Relaxed structures: Fm-3m LuS(100) on Pnma NiSi(001)

6 cells of LuS(100) on 5 of NiSi(001), with [01-3] along [120]; the film is strained by +0.9% and −1.4% in the plane and +0.3% along its normal. The learned potential PET-MAD placed the film on the substrate, for up to three pairs of terminations. DFT then relaxed up to 6 Å on each side of the interface, with the rest of the substrate held and the rest of the film rigid, and the same atoms of each slab alone.

The interface (30 Lu, 50 Ni, 30 S and 50 Si atoms), relaxed in r2SCAN+rVV10:
160
Lattice="-6.657 5.109 0 -3.3285 -10.218 0 0 0 40.32" pbc="T T F"
Si -4.159 -9.282 7.093
Si -7.488 -4.173 7.093
Si -4.159 -4.173 7.093
Si -7.488 0.936 7.093
Si -4.159 0.936 7.093
Ni -5.825 -7.796 7.51
Ni -9.154 -2.687 7.51
Ni -5.825 -2.687 7.51
Ni -2.497 -2.687 7.51
Ni -5.825 2.421 7.51
Ni -9.153 -5.196 8.172
Ni -5.824 -5.196 8.172
Ni -2.496 -5.196 8.172
Ni -5.824 -0.087 8.172
Ni -2.496 -0.087 8.172
Si -7.489 -6.755 8.648
Si -4.161 -6.755 8.648
Si -7.489 -1.646 8.648
Si -4.161 -1.646 8.648
Si -0.832 -1.646 8.648
Si -9.153 -3.497 9.665
Si -5.825 -3.497 9.665
Si -2.496 -3.497 9.665
Si -5.825 1.612 9.665
Si -2.496 1.612 9.665
Ni -7.49 -5.085 10.22
Ni -4.161 -5.085 10.22
Ni -7.49 0.024 10.22
Ni -4.161 0.024 10.22
Ni -0.833 0.024 10.22
Ni -4.161 -7.619 10.881
Ni -7.489 -2.51 10.881
Ni -4.161 -2.51 10.881
Ni -0.832 -2.51 10.881
Ni -4.161 2.599 10.881
Si -5.824 -6.025 11.477
Si -2.496 -6.025 11.477
Si -5.824 -0.916 11.477
Si -2.496 -0.916 11.477
Si -5.824 4.193 11.477
Si -4.161 -9.304 12.392
Si -7.489 -4.195 12.392
Si -4.161 -4.195 12.392
Si -7.489 0.914 12.392
Si -4.161 0.914 12.392
Ni -5.825 -7.705 12.98
Ni -9.153 -2.595 12.98
Ni -5.825 -2.595 12.98
Ni -2.496 -2.595 12.98
Ni -5.825 2.513 12.98
Ni -9.153 -5.15 13.663
Ni -5.825 -5.15 13.663
Ni -2.496 -5.15 13.663
Ni -5.825 -0.041 13.663
Ni -2.496 -0.041 13.663
Si -7.489 -6.749 14.252
Si -4.161 -6.749 14.252
Si -7.489 -1.64 14.252
Si -4.161 -1.64 14.252
Si -0.832 -1.64 14.252
Si -9.172 -3.484 15.159
Si -5.827 -3.464 15.192
Si -2.508 -3.483 15.187
Si -5.811 1.621 15.166
Si -2.481 1.647 15.186
Ni -7.482 -5.071 15.742
Ni -7.494 0.039 15.741
Ni -4.183 -5.069 15.792
Ni -4.116 0.035 15.768
Ni -0.856 0.032 15.794
Ni -4.128 -7.64 16.435
Ni -7.552 -2.48 16.403
Ni -7.469 2.561 16.402
Ni -4.166 2.613 16.418
Ni -4.15 -2.563 16.477
Si -5.814 -6.052 17.049
Si -5.815 -0.982 16.958
Si -5.843 4.171 17.018
Si -2.524 -5.982 17.062
Si -2.483 -0.968 17.053
Si -7.591 -4.091 17.896
Si -7.379 0.808 17.98
Si -4.094 1.095 18.009
Si -4.105 -9.37 18.127
Si -4.28 -4.106 18.243
Ni -2.27 -2.621 18.533
Ni -5.591 -7.715 18.583
Ni -2.614 -7.645 18.57
Ni -5.976 -2.593 18.567
Ni -5.998 2.486 18.562
Ni -2.467 -5.069 19.142
Ni -5.542 -0.142 19.082
Ni -8.927 -5.232 19.188
Ni -6.198 -5.23 19.184
Ni -2.69 -0.148 19.178
Si -7.478 -7.014 19.66
Si -4.218 -6.248 19.744
Si -4.121 -1.908 19.699
Si -7.489 -1.284 19.712
Si -0.811 -1.288 19.721
Lu -7.428 -3.784 21.135
Lu -5.818 1.483 21.277
Lu -5.797 -7.025 21.857
Lu -2.522 -5.456 21.975
Lu -0.779 -0.287 22.3
S -3.218 -8.009 22.461
S -8.287 -6.216 22.541
S -5.046 -4.447 22.524
S -1.607 -2.907 22.494
Lu -4.152 -1.917 22.477
S -6.614 -1.045 22.534
S -3.357 0.673 22.477
Lu -3.295 -7.934 25.097
S -5.786 -7.059 25.086
Lu -8.299 -6.209 25.126
S -2.478 -5.366 25.085
Lu -4.969 -4.488 25.134
Lu -1.632 -2.8 25.119
Lu -6.618 -1.096 25.129
S -0.807 -0.256 25.102
Lu -3.296 0.595 25.121
S -7.463 -3.652 25.155
S -4.121 -1.95 25.153
S -5.79 1.457 25.157
S -3.297 -7.914 27.833
Lu -5.793 -7.063 27.833
S -8.29 -6.211 27.833
Lu -2.465 -5.36 27.833
S -4.961 -4.508 27.833
Lu -7.458 -3.657 27.833
S -1.633 -2.805 27.833
Lu -4.129 -1.954 27.833
S -6.626 -1.102 27.833
Lu -0.801 -0.251 27.833
S -3.297 0.601 27.833
Lu -5.793 1.452 27.833
Lu -3.297 -7.915 30.535
S -5.794 -7.062 30.468
Lu -8.289 -6.213 30.535
S -2.466 -5.359 30.468
Lu -4.961 -4.509 30.535
S -7.458 -3.656 30.468
Lu -1.632 -2.807 30.535
S -4.13 -1.953 30.468
Lu -6.625 -1.103 30.535
S -0.801 -0.25 30.468
Lu -3.297 0.6 30.535
S -5.794 1.453 30.468
Lu -5.791 -7.066 33.031
Lu -2.462 -5.364 33.031
Lu -7.455 -3.66 33.031
Lu -4.127 -1.957 33.031
Lu -0.798 -0.255 33.031
Lu -5.791 1.448 33.031
S -3.294 -7.916 33.358
S -8.287 -6.213 33.358
S -4.958 -4.51 33.358
S -1.63 -2.807 33.358
S -6.623 -1.104 33.358
S -3.294 0.599 33.358

The strained slab of Fm-3m LuS(100) alone (30 Lu and 30 S atoms), relaxed in r2SCAN+rVV10:
60
Lattice="-6.657 5.109 0 -3.3285 -10.218 0 0 0 25.6" pbc="T T F"
S -3.309 -7.91 7.257
S -8.302 -6.207 7.257
S -4.973 -4.504 7.257
S -1.645 -2.801 7.257
S -6.637 -1.098 7.257
S -3.309 0.605 7.257
Lu -5.805 -7.059 7.652
Lu -2.477 -5.356 7.652
Lu -7.47 -3.653 7.652
Lu -4.141 -1.95 7.652
Lu -0.812 -0.247 7.652
Lu -5.805 1.456 7.652
Lu -3.309 -7.91 10.039
Lu -8.302 -6.207 10.039
Lu -4.973 -4.504 10.039
Lu -1.645 -2.801 10.039
Lu -6.638 -1.098 10.039
Lu -3.309 0.605 10.039
S -5.806 -7.058 10.197
S -2.477 -5.355 10.197
S -7.47 -3.652 10.197
S -4.141 -1.949 10.197
S -0.813 -0.246 10.197
S -5.806 1.457 10.197
S -3.31 -7.909 12.802
Lu -5.806 -7.057 12.802
S -8.303 -6.206 12.802
Lu -2.478 -5.354 12.802
S -4.974 -4.503 12.802
Lu -7.47 -3.651 12.802
S -1.645 -2.8 12.802
Lu -4.142 -1.948 12.802
S -6.638 -1.097 12.802
Lu -0.813 -0.245 12.802
S -3.31 0.606 12.802
Lu -5.806 1.458 12.802
S -5.807 -7.057 15.437
S -2.478 -5.354 15.437
S -7.471 -3.651 15.437
S -4.143 -1.948 15.437
S -0.814 -0.245 15.437
S -5.807 1.458 15.437
Lu -3.309 -7.91 15.505
Lu -8.302 -6.207 15.505
Lu -4.974 -4.504 15.505
Lu -1.645 -2.801 15.505
Lu -6.638 -1.098 15.505
Lu -3.309 0.605 15.505
Lu -5.804 -7.061 18
Lu -2.475 -5.358 18
Lu -7.468 -3.655 18
Lu -4.139 -1.952 18
Lu -0.811 -0.249 18
Lu -5.804 1.454 18
S -3.307 -7.911 18.327
S -8.3 -6.208 18.327
S -4.971 -4.505 18.327
S -1.643 -2.802 18.327
S -6.635 -1.099 18.327
S -3.307 0.604 18.327
